Relaxed structures: W on InAlP2(110)

The contact is strained to fit the semiconductor's face, in one or more orientations, and the learned potential PET-MAD chose the terminations. DFT then relaxed each cell, with the semiconductor's middle held.

A periodic cell with two interfaces (Al24In21P52W72), relaxed in r2SCAN:
169
Lattice="4.0118 5.692 0 -12.0354 5.692 0 -0.5877 -3.2681 35.9667" pbc="T T T"
In -6.018 2.846 0
In -2.006 2.846 0
In 2.006 2.846 0
P -8.024 4.398 0
P -4.012 4.398 0
P 0 4.398 0
In -6.018 8.538 0
P -8.024 10.09 0
Al 0 0 2.006
P -2.006 1.294 2.006
Al -8.024 5.692 2.006
Al -4.012 5.692 2.006
Al 0 5.692 2.006
P -10.029 6.986 2.006
P -6.018 6.986 2.006
P -2.006 6.986 2.006
In -6.018 2.846 4.012
In -2.006 2.846 4.012
In 2.006 2.846 4.012
P -8.024 4.398 4.012
P -4.012 4.398 4.012
P 0 4.398 4.012
In -6.018 8.538 4.012
P -8.024 10.09 4.012
Al 0 0 6.018
P -2.006 1.294 6.018
Al -8.024 5.692 6.018
Al -4.012 5.692 6.018
Al 0 5.692 6.018
P -10.029 6.986 6.018
P -6.018 6.986 6.018
P -2.006 6.986 6.018
In -2.089 3.108 7.814
In -5.965 2.829 8.035
P -8.109 4.226 7.951
P 0.048 4.376 7.951
P -7.959 10.024 8.043
In 2.054 2.764 8.139
P -4.066 4.594 8.071
In -6.075 8.289 8.191
P -1.867 1.29 9.484
Al 0.132 5.759 9.846
Al 0.109 0.052 9.977
Al -8.223 5.333 10.021
P -6.287 6.616 10.34
Al -4.311 5.337 10.421
P -9.908 6.968 10.386
In -5.359 2.549 10.714
P -1.977 5.241 11.352
P -2.262 1.96 11.521
P -8.402 3.224 11.505
P 1.218 4.381 11.495
P -7.689 9.527 11.522
W -6.691 4.681 12.508
W -9.908 5.251 12.495
W -0.08 6.372 12.546
W -6.293 7.721 12.547
W -9.501 8.273 12.547
W -1.03 0.087 12.594
W -3.59 3.801 12.579
W -3.198 7.008 12.572
W -0.582 3.253 12.682
W 0.796 1.359 14.135
W -5.458 2.635 14.084
W -8.519 3.34 14.069
W -1.873 5.133 14.145
W -4.966 5.825 14.103
W -8.09 6.434 14.069
W -7.635 9.584 14.103
W -2.339 1.983 14.232
W 1.261 4.523 14.16
W -0.967 0.085 15.729
W -4.108 0.726 15.738
W 2.596 2.626 15.702
W -3.66 3.899 15.723
W -6.748 4.538 15.687
W -9.87 5.167 15.685
W -3.197 7.064 15.7
W -6.311 7.699 15.677
W -0.533 3.255 15.756
W -8.546 3.267 17.238
W 0.816 1.369 17.286
W -2.317 1.994 17.313
W -5.436 2.629 17.272
W -11.664 3.899 17.253
W 1.26 4.524 17.294
W -1.867 5.154 17.297
W -4.983 5.79 17.265
W -8.1 6.431 17.253
W -6.772 4.521 18.844
W -9.886 5.164 18.849
W -0.963 0.109 18.883
W -4.093 0.73 18.903
W 2.6 2.637 18.863
W -0.523 3.267 18.888
W -3.648 3.89 18.869
W -3.202 7.05 18.872
W -6.323 7.687 18.851
W 0.837 1.377 20.439
W -5.421 2.617 20.43
W -8.563 3.255 20.402
W -11.667 3.904 20.406
W -4.997 5.781 20.415
W -8.11 6.423 20.405
W -2.289 1.999 20.473
W 1.268 4.538 20.457
W -1.865 5.147 20.464
W -0.921 0.168 22.033
W -7.217 1.332 22.001
W 2.635 2.663 22.021
W -3.665 3.878 22.026
W -6.787 4.486 21.973
W -9.918 5.153 22.016
W -6.344 7.668 21.995
W -4.08 0.751 22.058
W -0.5 3.274 22.066
W -8.52 3.2 23.542
W -11.646 3.878 23.528
W 0.933 1.531 23.64
W -5.464 2.674 23.593
W 1.324 4.554 23.576
W -1.934 5.116 23.604
W -5.101 5.762 23.56
W -8.152 6.267 23.571
W -2.304 2.079 23.681
P -0.783 0.077 24.575
P -4.084 0.6 24.6
P -7.262 1.298 24.587
P -6.454 7.673 24.644
P -7.832 4.623 25.391
P -5.628 4.382 25.525
P 1.406 3.368 25.73
P -2.239 3.791 25.721
Al -8.965 7.408 25.772
Al -0.59 2.158 26.044
Al -4.222 2.501 26.05
Al -9.315 3.039 26.412
In -10.575 5.021 27.745
In -2.598 -0.601 27.826
In -2.568 5.3 27.863
P -4.544 6.975 27.903
P -0.556 0.924 28.027
P -4.518 1.126 27.954
In -6.526 5.369 27.994
P -8.634 6.776 28.015
Al -8.611 2.424 29.949
Al -4.599 2.424 29.949
Al -0.588 2.424 29.949
P -10.617 3.718 29.949
P -6.605 3.718 29.949
P -2.594 3.718 29.949
P 1.418 3.718 29.949
Al -8.611 8.116 29.949
In -2.594 -0.422 31.955
P -8.611 1.13 31.955
P -4.599 1.13 31.955
P -0.588 1.13 31.955
In -10.617 5.27 31.955
In -6.605 5.27 31.955
In -2.594 5.27 31.955
P -8.611 6.822 31.955
P -2.594 -1.974 33.961
Al -8.611 2.424 33.961
Al -4.599 2.424 33.961
Al -0.588 2.424 33.961
P -10.617 3.718 33.961
P -6.605 3.718 33.961
P -2.594 3.718 33.961
Al -8.611 8.116 33.961

A periodic cell with two interfaces (Al32In28P62W72), relaxed in r2SCAN:
194
Lattice="8.0236 5.692 0 -8.0236 5.692 0 -4.921 1.5635 42.5335" pbc="T T T"
In -2.006 2.846 0
In 2.006 2.846 0
P -4.012 4.398 0
P 0 4.398 0
P 4.012 4.398 0
In -2.006 8.538 0
In 2.006 8.538 0
P 0 10.09 0
Al -8.024 5.692 2.006
Al -4.012 5.692 2.006
Al 0 5.692 2.006
Al 4.012 5.692 2.006
P -6.018 6.986 2.006
P -2.006 6.986 2.006
P 2.006 6.986 2.006
P 6.018 6.986 2.006
In -2.006 2.846 4.012
In 2.006 2.846 4.012
P -4.012 4.398 4.012
P 0 4.398 4.012
P 4.012 4.398 4.012
In -2.006 8.538 4.012
In 2.006 8.538 4.012
P 0 10.09 4.012
P -2.006 1.294 6.018
Al -8.024 5.692 6.018
Al -4.012 5.692 6.018
Al 0 5.692 6.018
Al 4.012 5.692 6.018
P -6.018 6.986 6.018
P -2.006 6.986 6.018
P 2.006 6.986 6.018
In -1.999 2.853 8.026
In 1.985 2.862 8.002
P -4.017 4.367 8
P 3.99 4.383 8.005
In -2.001 8.546 8.025
P 0.017 10.06 7.992
P -0.003 4.428 8.06
In 2.001 8.476 8.097
P -2.077 1.178 9.939
Al -8.013 5.712 9.943
Al -3.946 5.726 9.944
P -5.992 6.933 9.937
Al 3.928 5.639 10.027
Al -0.038 5.635 10.147
P -1.958 7.027 10.061
P 1.975 7 10.219
In -2.229 2.561 12.016
P -0.152 4.082 11.976
P 3.913 4.279 11.965
P -3.822 4.609 11.985
In -6.089 8.346 12
In -1.928 8.663 11.999
P 0.055 10.263 11.992
In 2.13 8.798 12.085
Al -3.398 5.622 14.201
Al -0.719 4.139 14.281
Al 3.747 4.595 14.294
Al -7.897 5.265 14.267
P -2.426 1.41 14.452
P -6.115 7.685 14.501
P 1.038 6.333 14.648
P -1.739 8.362 14.56
P -5.228 3.371 14.67
W 0.568 8.602 15.743
W -0.306 1.76 15.775
W -2.966 3.53 15.82
W 1.511 4.198 15.846
W -5.669 5.523 15.817
W -1.24 6.213 15.824
W 3.262 6.83 15.763
W -3.897 7.981 15.774
W -2.084 10.585 15.816
W -2.548 1.391 17.341
W -0.742 3.914 17.327
W -7.894 5.188 17.303
W -3.443 5.822 17.321
W 1.02 6.458 17.334
W -1.65 8.362 17.343
W -4.306 10.238 17.311
W -5.215 3.283 17.356
W -6.103 7.715 17.361
W -2.987 3.607 18.919
W 1.478 4.239 18.931
W -5.665 5.5 18.921
W -1.208 6.132 18.924
W 3.257 6.762 18.917
W -8.338 7.402 18.915
W -3.879 8.03 18.919
W 0.575 8.668 18.911
W -2.092 10.562 18.925
W -2.54 1.392 20.468
W -5.216 3.284 20.478
W -0.757 3.924 20.477
W -7.891 5.184 20.471
W -3.434 5.815 20.471
W 1.024 6.451 20.463
W -6.106 7.715 20.476
W -1.648 8.346 20.472
W -4.322 10.247 20.474
W -2.989 3.605 22.055
W 1.47 4.237 22.069
W -5.659 5.503 22.062
W -1.201 6.135 22.064
W 3.253 6.765 22.062
W -8.336 7.394 22.057
W -3.878 8.033 22.064
W 0.578 8.665 22.061
W -2.096 10.559 22.064
W -2.547 1.388 23.613
W -5.217 3.287 23.619
W -0.757 3.915 23.617
W -7.887 5.185 23.611
W -3.427 5.819 23.607
W 1.027 6.45 23.608
W -6.111 7.711 23.614
W -1.646 8.339 23.619
W -4.327 10.246 23.621
W -2.983 3.598 25.172
W 1.47 4.249 25.191
W -5.646 5.493 25.209
W -1.185 6.124 25.224
W 3.25 6.768 25.231
W -8.346 7.4 25.213
W -3.883 8.037 25.197
W 0.573 8.661 25.194
W -2.094 10.553 25.178
W -2.55 1.409 26.721
W -7.87 5.105 26.712
W -3.393 5.776 26.687
W 1.033 6.469 26.719
W -6.14 7.789 26.712
W -5.209 3.337 26.76
W -0.775 3.865 26.756
W -1.646 8.404 26.772
W -4.333 10.179 26.796
P -3.865 7.904 27.889
P -2.108 10.634 27.858
P -2.994 3.574 28.03
P -6.642 9.932 27.971
P 0.694 8.677 28.082
Al -1.164 6.169 28.238
Al -5.625 5.714 28.252
Al 3.242 6.843 28.268
Al -8.3 7.194 28.335
In -2.779 10.365 30.442
In -7.136 4.132 30.518
In -2.974 4.227 30.533
In 1.187 4.542 30.534
P 3.17 6.142 30.541
P -8.731 6.178 30.548
P -5.06 5.655 30.556
P -0.995 5.85 30.567
P -2.937 8.57 32.314
Al -4.95 7.205 32.387
Al -0.985 7.208 32.507
P -6.87 8.597 32.471
P -2.881 2.81 32.595
Al -8.859 7.294 32.589
Al 3.121 7.281 32.591
P 1.034 8.439 32.595
In -2.915 10.042 34.438
In -6.915 4.419 34.509
In -2.931 4.427 34.532
P -8.933 5.934 34.533
P -0.927 5.949 34.527
P -4.919 5.994 34.472
In -6.917 10.112 34.51
P -4.9 11.626 34.54
P -2.915 2.858 36.516
Al -8.933 7.256 36.516
Al -4.921 7.256 36.516
Al -0.909 7.256 36.516
Al 3.103 7.256 36.516
P -6.927 8.55 36.516
P -2.915 8.55 36.516
P 1.097 8.55 36.516
In -6.927 4.41 38.522
In -2.915 4.41 38.522
P -8.933 5.962 38.522
P -4.921 5.962 38.522
P -0.909 5.962 38.522
In -6.927 10.102 38.522
In -2.915 10.102 38.522
P -4.921 11.654 38.522
P -2.915 2.858 40.528
Al -8.933 7.256 40.528
Al -4.921 7.256 40.528
Al -0.909 7.256 40.528
Al 3.103 7.256 40.528
P -6.927 8.55 40.528
P -2.915 8.55 40.528
P 1.097 8.55 40.528

A periodic cell with two interfaces (Al16In14P33W42), relaxed in r2SCAN:
105
Lattice="0 5.692 0 -8.0236 0 0 -2.6956 -0.1018 45.609" pbc="T T T"
In -6.018 2.846 0
In -2.006 2.846 0
P -4.012 4.398 0
P 0 4.398 0
Al -8.024 0 2.006
Al -4.012 0 2.006
P -6.018 1.294 2.006
P -2.006 1.294 2.006
In -6.018 2.846 4.012
In -2.006 2.846 4.012
P -8.024 4.398 4.012
P -4.012 4.398 4.012
Al -8.024 0 6.018
Al -4.012 0 6.018
P -6.018 1.294 6.018
P -2.006 1.294 6.018
In -2.026 2.895 7.998
P -7.984 4.357 7.989
P -4.042 4.417 8.033
In -5.987 2.789 8.075
Al -8.022 0.009 9.938
P -1.992 1.245 9.913
Al -3.992 -0.017 10.072
P -6.019 1.288 10.154
P -3.864 4.17 11.899
In -1.837 2.645 11.957
P -8.144 4.539 11.951
In -6.098 3.009 12.067
Al -3.552 4.421 14.204
Al -8.543 5.326 14.186
P -4.152 1.032 14.426
P -1.264 1.995 14.409
P -6.36 3.287 14.617
W -2.285 0.574 16.126
W -7.546 1.601 16.159
W -4.785 2.482 16.238
W -2.09 3.501 16.164
W -4.958 5.3 16.279
W -7.473 4.495 16.354
W -6.167 0.644 18.408
W -3.481 1.56 18.386
W -8.842 2.493 18.364
W -6.181 3.429 18.449
W -3.503 4.41 18.374
W -8.871 5.377 18.415
W -2.173 0.621 20.577
W -7.532 1.552 20.59
W -4.835 2.516 20.588
W -2.172 3.46 20.588
W -7.53 4.403 20.574
W -4.85 5.364 20.576
W -6.185 0.606 22.767
W -3.513 1.551 22.774
W -8.854 2.515 22.756
W -6.177 3.465 22.771
W -3.502 4.406 22.763
W -8.865 5.356 22.774
W -2.177 0.615 24.935
W -7.518 1.556 24.949
W -4.841 2.521 24.949
W -2.176 3.456 24.954
W -7.519 4.396 24.951
W -4.846 5.362 24.967
W -6.17 0.619 27.122
W -8.86 2.477 27.122
W -6.193 3.44 27.139
W -3.52 4.419 27.145
W -8.864 5.362 27.125
W -3.522 1.567 27.154
W -2.189 0.518 29.322
W -4.79 2.585 29.307
W -2.081 3.39 29.27
W -7.512 4.466 29.254
W -7.499 1.604 29.366
W -4.928 5.356 29.37
P -3.096 2.023 31.031
P -8.422 3.054 30.992
P -8.557 0.217 31.059
P -5.764 1.441 31.178
Al -3.227 4.682 31.34
Al -6.368 4.846 31.597
In -4.729 2.443 33.511
In -8.761 2.874 33.551
P -2.875 4.234 33.637
P -6.598 4.158 33.806
P -8.736 1.158 35.458
P -4.703 1.138 35.649
Al -6.703 5.582 35.649
Al -2.725 5.56 35.589
In -8.727 2.679 37.529
In -4.704 2.776 37.588
P -6.747 4.269 37.621
P -2.672 4.278 37.593
P -8.713 1.192 39.591
P -4.702 1.192 39.591
Al -6.707 5.59 39.591
Al -2.696 5.59 39.591
In -8.713 2.744 41.597
In -4.702 2.744 41.597
P -6.707 4.296 41.597
P -2.696 4.296 41.597
P -8.713 1.192 43.603
P -4.702 1.192 43.603
Al -6.707 5.59 43.603
Al -2.696 5.59 43.603

A periodic cell with two interfaces (Al32In28P62W78), relaxed in r2SCAN:
200
Lattice="4.0118 5.692 0 -12.0354 5.692 0 -5.3501 1.0232 43.7835" pbc="T T T"
In -6.018 2.846 0
In -2.006 2.846 0
In 2.006 2.846 0
P -8.024 4.398 0
P -4.012 4.398 0
P 0 4.398 0
In -6.018 8.538 0
P -8.024 10.09 0
P -2.006 1.294 2.006
Al -12.035 5.692 2.006
Al -8.024 5.692 2.006
Al -4.012 5.692 2.006
Al 0 5.692 2.006
P -10.029 6.986 2.006
P -6.018 6.986 2.006
P -2.006 6.986 2.006
In -6.018 2.846 4.012
In -2.006 2.846 4.012
P -8.024 4.398 4.012
P -4.012 4.398 4.012
P 0 4.398 4.012
In -10.029 8.538 4.012
In -6.018 8.538 4.012
P -8.024 10.09 4.012
P -2.006 1.294 6.018
Al -12.035 5.692 6.018
Al -8.024 5.692 6.018
Al -4.012 5.692 6.018
Al 0 5.692 6.018
P -10.03 6.986 6.018
P -6.018 6.986 6.018
P -2.006 6.986 6.018
In -6.003 2.829 8.031
P -8.009 4.381 8.007
P -4.007 4.385 8.001
P 0.022 4.37 8.018
In -6.04 8.569 8.01
P -8.08 10.066 8.001
In -2 2.83 8.05
In -10.05 8.464 8.084
Al -4.053 5.748 9.943
Al -12.128 5.619 10.022
Al 0.069 5.622 10.038
Al -8.003 5.681 9.998
P -1.958 6.889 9.988
P -6.04 7.031 10.016
P -2.016 1.336 10.119
P -10.086 6.843 10.067
P -7.925 4.325 11.929
P -4.12 4.525 11.928
P -8.187 9.859 11.901
In -5.943 2.731 11.962
In -2.063 3.054 12.034
In -6.007 8.6 12.017
P 0.128 4.335 12.052
In -10.113 8.132 12.263
Al 0.72 5.413 14.107
Al -8.54 10.438 14.119
Al -7.515 4.837 14.18
Al -4.301 5.265 14.16
P -10 6.467 14.382
P -1.942 7.593 14.373
P -6.246 7.844 14.421
P -2.598 2.621 14.49
W -0.2 7.01 16.111
W -6.323 3.541 16.175
W -5.724 6.195 16.175
W -7.827 8.437 16.19
W -1.328 1.758 16.31
W -3.512 3.966 16.281
W -0.777 4.375 16.258
W -11.244 5.338 16.281
W -8.538 5.787 16.295
W -2.994 6.547 16.251
W -10.627 7.968 16.259
W -5.028 8.866 16.268
W -10.01 10.551 16.284
W -5.25 2.444 18.44
W -2.479 2.865 18.48
W -10.159 4.221 18.492
W -7.387 4.661 18.496
W -4.647 5.08 18.491
W -1.852 5.505 18.458
W 0.917 5.958 18.481
W -12.326 6.399 18.531
W -9.561 6.869 18.506
W -6.779 7.289 18.45
W -4.01 7.716 18.474
W -11.727 9.04 18.496
W -8.932 9.475 18.501
W -4.175 1.354 20.721
W -6.327 3.544 20.728
W -3.555 3.989 20.721
W -0.782 4.423 20.721
W -8.471 5.742 20.745
W -5.708 6.178 20.738
W -2.935 6.615 20.723
W -13.425 7.489 20.742
W -10.631 7.936 20.744
W -7.856 8.371 20.746
W -5.088 8.805 20.736
W -10.025 10.559 20.746
W -11.245 5.308 20.751
W -5.257 2.45 22.977
W -2.485 2.885 22.966
W -10.178 4.218 23.008
W -7.409 4.649 22.996
W -4.646 5.083 22.979
W -1.864 5.514 22.969
W 0.927 5.957 22.977
W -12.338 6.396 23
W -9.553 6.842 22.998
W -6.789 7.28 23.003
W -4.018 7.719 22.986
W -11.729 9.021 22.976
W -8.941 9.464 22.994
W -4.18 1.352 25.219
W -3.569 3.971 25.232
W -0.774 4.402 25.177
W -2.959 6.592 25.204
W -13.418 7.479 25.227
W -10.643 7.944 25.226
W -10.021 10.553 25.246
W -6.34 3.543 25.26
W -11.263 5.296 25.259
W -8.47 5.753 25.255
W -5.7 6.189 25.256
W -7.86 8.386 25.292
W -5.105 8.812 25.273
W -5.319 2.371 27.445
W -1.845 5.481 27.367
W -9.637 6.872 27.405
W -11.157 11.608 27.43
W -2.488 2.879 27.457
W -7.317 4.71 27.5
W -4.604 4.997 27.523
W -12.339 6.403 27.477
W -6.831 7.295 27.549
W -4.049 7.734 27.495
W -11.734 9.038 27.477
W -10.079 4.262 27.606
W -8.921 9.534 27.628
P -4.027 3.247 29.335
P -3.038 6.385 29.25
P -13 8.05 29.338
P -10.212 8.278 29.334
P -8.286 3.499 29.372
P -7.307 8.838 29.366
Al -8.821 5.935 29.593
Al -5.669 6.171 29.602
Al -13.737 5.735 29.666
Al -0.514 6.334 29.652
In -11.351 9.162 31.632
In -3.335 4.044 31.685
In -7.422 3.814 31.819
P -1.126 5.312 31.76
P -5.46 5.452 31.839
In -7.28 9.636 31.789
P -9.304 5.517 31.873
P -9.449 10.889 31.915
P -3.33 2.365 33.648
Al -1.246 6.657 33.717
P -3.311 7.894 33.733
Al -13.438 6.656 33.767
Al -5.387 6.718 33.82
Al -9.322 6.76 33.842
P -11.406 7.882 33.792
P -7.33 8.062 33.78
In -7.334 3.821 35.726
In -3.327 3.847 35.724
In -11.393 9.534 35.731
P -13.411 5.403 35.785
P -9.321 5.402 35.787
P -5.342 5.389 35.781
P -1.329 5.422 35.757
In -7.356 9.601 35.782
P -7.356 2.317 37.766
Al -13.374 6.715 37.766
Al -9.362 6.715 37.766
Al -5.35 6.715 37.766
Al -1.338 6.715 37.766
P -15.38 8.009 37.766
P -11.368 8.009 37.766
P -7.356 8.009 37.766
In -7.356 3.869 39.772
In -3.344 3.869 39.772
P -13.374 5.421 39.772
P -9.362 5.421 39.772
P -5.35 5.421 39.772
In -11.368 9.561 39.772
In -7.356 9.561 39.772
P -13.374 11.113 39.772
P -7.356 2.317 41.778
Al -13.374 6.715 41.778
Al -9.362 6.715 41.778
Al -5.35 6.715 41.778
Al -1.338 6.715 41.778
P -15.38 8.009 41.778
P -11.368 8.009 41.778
P -7.356 8.009 41.778
